Relaxed structures from a DFT study of gaseous CuCl(PMe3); name: chloro(trimethylphosphine)copper

They can include metastable forms and fragments. An ion may have rearranged or come apart. Learned potentials proposed many of the starting structures.

The neutral form of CuCl(PMe3) (3 C, 1 Cl, 1 Cu, 9 H and 1 P atoms, singlet), relaxed in ωB97X-D3(BJ):
15
pbc="F F F"
Cu 0.602 -2.236 0.794
Cl 1.126 -4.161 1.471
C 1.418 0.674 -0.699
P 0.066 -0.251 0.09
C -0.529 0.891 1.375
C -1.257 -0.206 -1.156
H 1.08 1.667 -1.033
H 2.246 0.791 0.015
H 1.792 0.107 -1.564
H -0.779 1.874 0.948
H -1.421 0.466 1.857
H 0.249 1.014 2.143
H -2.168 -0.659 -0.739
H -1.474 0.827 -1.469
H -0.953 -0.796 -2.033

The cation of CuCl(PMe3) (3 C, 1 Cl, 1 Cu, 9 H and 1 P atoms, charge +1, doublet), relaxed in ωB97X-D3(BJ):
15
pbc="F F F"
Cu 1.128 -2.096 0.737
Cl -0.476 -3.059 1.635
C 1.423 0.922 -0.82
P 0.253 -0.165 0.015
C -0.427 0.706 1.432
C -1.087 -0.547 -1.121
H 0.898 1.838 -1.135
H 2.242 1.196 -0.14
H 1.838 0.425 -1.709
H -0.918 1.631 1.09
H -1.161 0.06 1.936
H 0.373 0.961 2.141
H -1.818 -1.192 -0.615
H -1.572 0.389 -1.438
H -0.697 -1.071 -2.005

The anion of CuCl(PMe3) (3 C, 1 Cl, 1 Cu, 9 H and 1 P atoms, charge -1, doublet), relaxed in ωB97X-D3(BJ):
15
pbc="F F F"
Cu -0.644 -2.576 -0.285
Cl -0.192 -2.53 -2.536
C 1.546 -0.032 -0.327
P -0.156 -0.427 0.204
C -0.247 0.409 1.831
C -1.135 0.696 -0.852
H 1.762 1.049 -0.29
H 2.26 -0.57 0.315
H 1.66 -0.409 -1.355
H 0.051 1.469 1.776
H -1.278 0.336 2.211
H 0.406 -0.121 2.541
H -2.194 0.639 -0.558
H -0.792 1.742 -0.791
H -1.048 0.325 -1.885
